Relaxed surfaces of OMo2Cl4Br2 (P-1)

Miller indices refer to the conventional cell with roughly a = 7.1 Å, b = 6.7 Å, c = 9.6 Å, alpha = 90.0°, beta = 97.6°, gamma = 72.8°. A slab's termination, or an adsorbate's site, needn't be the most stable one. Unless it was free, the lattice is the bulk crystal's, which may come from another functional.

A (001) slab (16 Br, 32 Cl, 16 Mo and 8 O atoms), relaxed in r2SCAN+rVV10 with the first 36 atoms held:
72
Lattice="6.7055 0 0 -2.9149 13.5928 0 0 0 32.9304" pbc="T T F"
Cl 1.726 2.755 12.466
Cl 5.092 2.75 12.468
Cl 0.282 9.546 12.468
Cl 3.621 9.551 12.466
Br 0.06 0.174 14.035
Br 1.956 6.97 14.035
Cl 3.4 0.546 14.31
Cl -1.411 7.343 14.31
Mo 1.513 2.13 14.672
Mo 5.294 2.12 14.67
Mo 0.484 8.916 14.67
Mo 3.408 8.926 14.672
Cl 3.408 3.669 15.196
Br 0.039 4.133 15.15
Cl -1.402 10.466 15.196
Br 1.935 10.929 15.15
O 1.482 1.633 16.467
O 5.327 1.62 16.464
O 0.517 8.417 16.464
O 3.377 8.43 16.467
Cl 5.296 6.381 17.735
Cl 0.486 13.177 17.735
Br 1.959 5.917 17.78
Br 3.855 12.714 17.78
Mo 1.515 1.134 18.26
Mo 5.296 1.124 18.258
Mo 0.486 7.92 18.258
Mo 3.41 7.931 18.26
Cl 3.409 2.707 18.62
Cl -1.401 9.504 18.62
Br 0.043 3.08 18.896
Br 1.938 9.876 18.896
Cl 1.717 0.504 20.463
Cl 5.083 0.499 20.464
Cl 0.273 7.295 20.464
Cl 3.612 7.3 20.463
O 1.558 0.138 7.394
O 5.175 0.106 7.389
Br 1.887 4.452 8.296
Cl 5.235 4.956 8.258
Br 3.814 11.246 8.541
Cl 0.447 11.655 8.55
Mo -1.428 13.257 8.999
Mo 2.338 13.253 9.001
Mo 0.414 6.339 9.119
Mo 3.351 6.342 9.123
Cl -1.468 7.961 9.259
Cl 3.375 1.228 9.507
Br 1.88 8.335 9.583
Br 0.008 1.578 9.712
Cl 0.202 5.628 11.246
Cl 3.546 5.616 11.243
Cl 2.099 12.54 11.237
Cl -1.209 12.572 11.243
Cl 1.797 4.422 21.684
Cl 5.158 4.434 21.687
Cl 0.292 11.071 21.688
Cl 3.69 11.103 21.693
Br 1.991 8.472 23.219
Br 0.119 1.715 23.347
Cl -1.377 8.822 23.424
Cl 3.466 2.089 23.672
Mo 1.584 3.711 23.811
Mo 5.353 3.708 23.808
Mo 0.512 10.386 23.932
Mo 3.452 10.39 23.93
Cl -1.363 11.988 24.381
Br 1.975 12.397 24.39
Br 0.112 5.598 24.635
Cl 3.469 5.094 24.673
O 0.441 9.912 25.536
O 3.529 9.944 25.542

A (001) slab (8 Br, 16 Cl, 8 Mo and 4 O atoms), relaxed in r2SCAN+rVV10:
36
Lattice="7.0558 0 0 -1.8013 6.4591 0 0 0 31.7522" pbc="T T F"
Cl 5.346 1.24 7.324
Cl 4.455 4.526 7.318
Br 1.308 0.379 8.785
Cl 0.05 3.493 9.09
Mo 6.099 1.252 9.495
Mo 5.093 4.9 9.491
Cl 4.128 2.673 10.072
Br 2.783 5.759 10.05
O 6.632 1.368 11.279
O 5.612 5.078 11.275
Cl 1.039 3.768 12.529
Br 2.384 0.681 12.578
Mo 0.058 1.535 13.069
Mo -0.947 5.184 13.065
Cl 5.095 2.941 13.447
Br 3.841 6.057 13.727
Cl 0.634 1.907 15.265
Cl -0.264 5.152 15.265
Cl 3.938 0.92 16.487
Cl 3.04 4.165 16.487
Br 6.888 0.014 18.025
Cl 5.634 3.131 18.305
Mo 4.621 0.888 18.687
Mo 3.615 4.536 18.683
Cl 2.634 2.304 19.223
Br 1.289 5.391 19.174
O 5.117 0.994 20.477
O 4.097 4.703 20.473
Br 0.891 0.313 21.702
Cl -0.454 3.399 21.681
Mo 5.636 1.172 22.261
Mo 4.63 4.82 22.257
Cl 3.623 2.579 22.662
Br 2.366 5.693 22.967
Cl 6.274 1.547 24.434
Cl 5.384 4.832 24.428
